Relaxed surfaces of TiCu4S4 (I-42m)

Miller indices refer to the conventional cell with roughly a = 5.4 Å, c = 10.5 Å. A slab's termination, or an adsorbate's site, needn't be the most stable one. Unless it was free, the lattice is the bulk crystal's, which may come from another functional.

A (001) slab (8 Cu, 8 S and 2 Ti atoms), relaxed in r2SCAN+rVV10:
18
Lattice="5.3917 0 0 0 5.3917 0 0 0 25.0061" pbc="T T F"
S 3.998 1.393 8.508
S 1.393 3.998 8.508
Cu 0 0 9.615
Cu 2.696 0 9.831
Cu 0 2.696 9.831
Ti 2.696 2.696 9.822
S 1.396 1.396 11.218
S 3.996 3.996 11.218
Cu 0 0 12.363
Cu 2.696 2.696 12.643
S 4.092 1.3 13.788
S 1.3 4.092 13.788
Ti 0 0 15.184
Cu 2.696 0 15.176
Cu 0 2.696 15.176
Cu 2.696 2.696 15.391
S 1.303 1.303 16.498
S 4.089 4.089 16.498

A (001) slab with CO added as an adsorbate (1 C, 16 Cu, 1 O, 16 S and 4 Ti atoms), relaxed in r2SCAN+rVV10 with the first 18 atoms held:
38
Lattice="5.3917 5.3917 0 -5.3917 5.3917 0 0 0 25.0061" pbc="T T F"
S -1.393 1.393 7.258
S -3.998 3.998 7.258
S 1.393 3.998 7.258
S -1.393 6.785 7.258
Cu 0 0 8.365
Cu 0 5.392 8.365
Ti -2.696 2.696 8.572
Cu 0 2.696 8.581
Ti 2.696 2.696 8.572
Cu -2.696 5.392 8.581
Cu 2.696 5.392 8.581
Cu 0 8.088 8.581
S 1.396 1.396 9.968
S -1.396 3.996 9.968
S 3.996 3.996 9.968
S 1.396 6.788 9.968
Cu 0 0 11.113
Cu 0 5.392 11.113
Cu -2.696 2.695 11.384
Cu 2.68 2.711 11.386
S -1.304 1.307 12.521
S -4.087 4.088 12.513
S -1.296 6.689 12.518
S 1.289 4.104 12.572
Cu -2.698 5.362 13.833
Cu 0.03 8.092 13.833
Cu -0.066 2.685 13.923
Ti -5.388 5.39 13.892
Cu 2.709 5.459 13.919
Ti -0.008 5.402 13.958
Cu 2.673 2.721 14.074
S -1.375 4.105 15.2
S -4.066 6.69 15.202
S 1.291 6.769 15.199
S -1.296 9.461 15.204
Cu -2.008 2.008 15.75
C -1.282 1.303 17.29
O -0.864 0.902 18.261

A (001) slab with CO added as an adsorbate (1 C, 16 Cu, 1 O, 16 S and 4 Ti atoms), relaxed in r2SCAN+rVV10 with the first 18 atoms held:
38
Lattice="5.3917 5.3917 0 -5.3917 5.3917 0 0 0 25.0061" pbc="T T F"
S -1.393 1.393 7.258
S -3.998 3.998 7.258
S 1.393 3.998 7.258
S -1.393 6.785 7.258
Cu 0 0 8.365
Cu 0 5.392 8.365
Ti -2.696 2.696 8.572
Cu 0 2.696 8.581
Ti 2.696 2.696 8.572
Cu -2.696 5.392 8.581
Cu 2.696 5.392 8.581
Cu 0 8.088 8.581
S 1.396 1.396 9.968
S -1.396 3.996 9.968
S 3.996 3.996 9.968
S 1.396 6.788 9.968
Cu 0 0 11.113
Cu 0 5.392 11.113
Cu -2.696 2.695 11.392
Cu 2.695 2.697 11.39
S -1.301 1.302 12.539
S -4.09 4.092 12.536
S 1.301 4.092 12.54
S -1.3 6.694 12.535
Ti 0.001 0 13.93
Cu -0.003 2.697 13.93
Cu -2.695 5.391 13.921
Ti 0 5.394 13.93
Cu 2.697 5.395 13.93
Cu 0.003 8.089 13.921
Cu 2.696 2.698 14.145
Cu -2.692 2.693 14.171
S -4.088 6.693 15.246
S -1.299 9.482 15.246
S -1.3 4.098 15.25
S 1.296 6.693 15.25
O -1.566 1.589 17.711
C -0.794 0.841 18.053

A (001) slab (16 Cu, 16 S and 4 Ti atoms), relaxed in r2SCAN+rVV10 with the first 18 atoms held:
36
Lattice="5.3917 5.3917 0 -5.3917 5.3917 0 0 0 25.0061" pbc="T T F"
S -1.393 1.393 7.258
S -3.998 3.998 7.258
S 1.393 3.998 7.258
S -1.393 6.785 7.258
Cu 0 0 8.365
Cu 0 5.392 8.365
Ti -2.696 2.696 8.572
Cu 0 2.696 8.581
Ti 2.696 2.696 8.572
Cu -2.696 5.392 8.581
Cu 2.696 5.392 8.581
Cu 0 8.088 8.581
S 1.396 1.396 9.968
S -1.396 3.996 9.968
S 3.996 3.996 9.968
S 1.396 6.788 9.968
Cu 0 0 11.113
Cu 0 5.392 11.113
Cu -2.699 2.699 11.392
Cu 2.694 2.698 11.391
S -1.301 1.301 12.536
S -4.094 4.094 12.538
S 1.299 4.092 12.538
S -1.302 6.693 12.535
Ti -0.001 0.001 13.934
Cu 0.006 2.697 13.923
Cu -2.697 5.386 13.922
Ti -0.001 5.393 13.931
Cu 2.695 5.386 13.923
Cu 0.006 8.089 13.922
Cu -2.667 2.667 14.151
Cu -2.678 8.069 14.151
S 1.301 1.302 15.249
S -1.303 4.092 15.248
S 4.09 4.09 15.249
S 1.3 6.694 15.248

A (001) slab (16 Cu, 16 S and 4 Ti atoms), relaxed in HSE06+D4 with the first 18 atoms held:
36
Lattice="5.3917 5.3917 0 -5.3917 5.3917 0 0 0 25.0061" pbc="T T F"
S -1.393 1.393 7.258
S -3.998 3.998 7.258
S 1.393 3.998 7.258
S -1.393 6.785 7.258
Cu 0 0 8.365
Cu 0 5.392 8.365
Ti -2.696 2.696 8.572
Cu 0 2.696 8.581
Ti 2.696 2.696 8.572
Cu -2.696 5.392 8.581
Cu 2.696 5.392 8.581
Cu 0 8.088 8.581
S 1.396 1.396 9.968
S -1.396 3.996 9.968
S 3.996 3.996 9.968
S 1.396 6.788 9.968
Cu 0 0 11.113
Cu 0 5.392 11.113
Cu -2.696 2.696 11.396
Cu 2.696 2.696 11.396
S -1.291 1.291 12.556
S -4.1 4.1 12.556
S 1.291 4.1 12.556
S -1.291 6.683 12.556
Ti 0 0 13.935
Cu 0 2.696 13.929
Cu -2.696 5.392 13.929
Ti 0 5.392 13.935
Cu 2.696 5.392 13.929
Cu 0 8.088 13.929
Cu -2.696 2.696 14.187
Cu 2.696 2.696 14.187
S 1.275 1.275 15.262
S -1.275 4.117 15.262
S 4.117 4.117 15.262
S 1.275 6.667 15.262

A (001) slab with CO added as an adsorbate (1 C, 16 Cu, 1 O, 16 S and 4 Ti atoms), relaxed in HSE06+D4 with the first 18 atoms held:
38
Lattice="5.3917 5.3917 0 -5.3917 5.3917 0 0 0 25.0061" pbc="T T F"
S -1.393 1.393 7.258
S -3.998 3.998 7.258
S 1.393 3.998 7.258
S -1.393 6.785 7.258
Cu 0 0 8.365
Cu 0 5.392 8.365
Ti -2.696 2.696 8.572
Cu 0 2.696 8.581
Ti 2.696 2.696 8.572
Cu -2.696 5.392 8.581
Cu 2.696 5.392 8.581
Cu 0 8.088 8.581
S 1.396 1.396 9.968
S -1.396 3.996 9.968
S 3.996 3.996 9.968
S 1.396 6.788 9.968
Cu 0 0 11.113
Cu 0 5.392 11.113
Cu -2.689 2.689 11.394
Cu 2.687 2.705 11.391
S -1.291 1.29 12.541
S -4.095 4.094 12.525
S 1.279 4.112 12.581
S -1.285 6.676 12.554
Cu -0.042 2.681 13.904
Cu -2.69 5.329 13.852
Ti -5.382 5.381 13.888
Cu 2.71 5.433 13.905
Cu 0.061 8.081 13.851
Ti -0.002 5.392 13.968
Cu -2.681 8.072 14.114
S -1.328 4.102 15.22
S -4.089 6.654 15.216
S 1.289 6.719 15.219
S -1.263 9.48 15.215
Cu 3.395 7.387 15.78
C 4.133 6.645 17.346
O 4.544 6.235 18.307
